Relaxed surfaces of TiZrO4 (P2/c)

Miller indices refer to the conventional cell with roughly a = 5.8 Å, b = 5.5 Å, c = 5.8 Å, beta = 123.0°. A slab's termination, or an adsorbate's site, needn't be the most stable one. Unless it was free, the lattice is the bulk crystal's, which may come from another functional.

A (011) slab (24 O, 6 Ti and 6 Zr atoms), relaxed in r2SCAN:
36
Lattice="5.8202 0 0 2.6365 7.3158 0 0 0 24.7537" pbc="T T F"
O 3.753 0.8 7.596
O 5.394 4.262 7.642
O 2.426 3.217 8.342
O 3.804 6.988 8.261
Zr 3.675 4.891 8.447
Ti 2.304 1.271 8.532
Zr 5.088 0.299 9.048
O 7.506 5.562 8.966
O 6.229 1.996 9.054
Ti 6.463 3.903 9.056
O 3.242 0.906 10.038
O 4.638 4.571 10.069
O 6.708 3.871 11.09
O 5.533 0.096 11.17
Ti 5.047 4.432 12.016
Zr 3.752 0.717 12.095
O 4.025 2.779 12.138
O 5.256 6.325 12.189
O 1.796 1.368 12.616
O 3.2 5.138 12.565
Zr 2.069 3.43 12.659
Ti 3.41 7.03 12.738
O 6.108 4.05 13.584
O 4.932 0.276 13.663
O 2.578 3.241 14.716
O 3.818 6.891 14.684
Ti 5.178 0.244 15.697
O 5.411 2.15 15.7
Zr 6.552 3.848 15.706
O 6.771 5.901 15.787
Ti 3.516 2.875 16.221
Zr 4.782 6.571 16.306
O 3.394 0.93 16.412
O 4.652 4.474 16.492
O 3.063 7.2 17.112
O 2.068 3.347 17.158

A (121) slab (48 O, 12 Ti and 12 Zr atoms), relaxed in r2SCAN:
72
Lattice="7.7764 0 0 -0.0713 10.2103 0 0 0 24.8676" pbc="T T F"
O 5.838 8.438 7.309
O 7.768 0.36 7.429
O 3.904 6.727 7.361
O 7.643 6.698 7.373
O 1.825 8.425 7.358
O 1.938 4.316 7.575
O 3.886 0.669 7.653
Zr 1.874 6.259 7.676
Ti 7.689 8.814 7.701
Zr 3.856 8.895 7.687
Ti 5.787 6.353 7.823
O 5.753 4.496 7.964
Zr -0.006 1.101 9.323
Ti 3.852 1.159 9.394
O 1.975 1.592 9.399
O 5.769 1.608 9.418
O 7.704 3.208 9.487
Ti 5.794 3.548 9.498
Zr 1.934 3.731 9.464
O 5.777 6.633 9.528
O 7.685 9.144 9.506
O 3.91 3.146 9.594
O 1.891 5.982 9.616
O 3.848 9.184 9.599
O 3.807 0.64 11.336
O 5.807 4.35 11.252
O 0.051 0.779 11.435
O 1.903 4.344 11.484
Zr 5.739 6.42 11.537
Ti 1.895 6.352 11.564
O 0.006 6.795 11.626
O 3.749 6.837 11.585
O 1.943 8.406 11.551
Zr -0.039 8.911 11.61
Ti 3.785 8.899 11.566
O 5.693 8.513 11.694
O 5.887 1.671 13.173
O 3.798 3.389 13.242
Ti 0.019 1.284 13.301
Zr 3.844 1.272 13.258
O 1.862 1.777 13.317
O 0.055 3.346 13.283
Ti 1.909 3.831 13.304
Zr 5.842 3.763 13.331
O 1.901 5.839 13.383
O 3.753 9.404 13.432
O -0.003 9.544 13.532
O 5.774 5.833 13.616
O 7.733 0.999 15.269
O 5.803 3.55 15.339
O 1.913 4.201 15.251
O 7.671 7.037 15.274
O 3.895 1.039 15.362
Zr 1.871 6.452 15.404
Ti 5.787 6.635 15.369
O 3.877 6.975 15.381
O 5.812 8.575 15.45
O 1.829 8.591 15.469
Ti -0.048 9.024 15.473
Zr 3.81 9.082 15.545
O 5.828 5.687 16.904
Ti 5.794 3.83 17.045
Zr 7.725 1.288 17.181
Ti 3.892 1.369 17.167
Zr 1.93 3.924 17.191
O 7.695 9.514 17.214
O 1.866 5.867 17.293
O 3.812 9.823 17.439
O 1.979 1.759 17.51
O 3.937 3.485 17.495
O 7.677 3.456 17.507
O 5.742 1.745 17.559

A (110) slab (24 O, 6 Ti and 6 Zr atoms), relaxed in r2SCAN:
36
Lattice="5.7724 0 0 -2.5624 7.3421 0 0 0 24.8234" pbc="T T F"
O 1.177 0.398 7.576
O -0.058 4.119 7.681
O 2.681 3.114 8.254
O 1.37 6.597 8.34
Zr 2.787 1.045 8.455
Ti 1.486 4.636 8.517
O 4.737 1.774 8.992
Ti -1.242 3.698 9.057
O 3.461 5.264 9.079
Zr 3.221 7.3 9.117
O 0.594 4.299 10.019
O 1.815 0.687 10.114
O 4.186 3.534 11.091
O 2.89 7.238 11.243
Ti 1.402 0.49 12.069
Zr 0.131 4.218 12.073
O 1.174 2.41 12.208
O -0.091 6.249 12.157
O 2.036 4.932 12.615
O 3.301 1.093 12.667
Zr 3.079 3.124 12.751
Ti 1.808 6.852 12.754
O 0.32 0.104 13.58
O -0.976 3.808 13.733
O 1.395 6.655 14.709
O 2.616 3.043 14.805
Zr -0.011 0.042 15.707
O -0.251 2.078 15.745
Ti 4.452 3.644 15.767
O -1.527 5.568 15.831
Ti 1.724 2.706 16.306
Zr 0.423 6.297 16.369
O 1.84 0.745 16.483
O 0.529 4.228 16.569
O 3.268 3.223 17.142
O 2.033 6.944 17.247
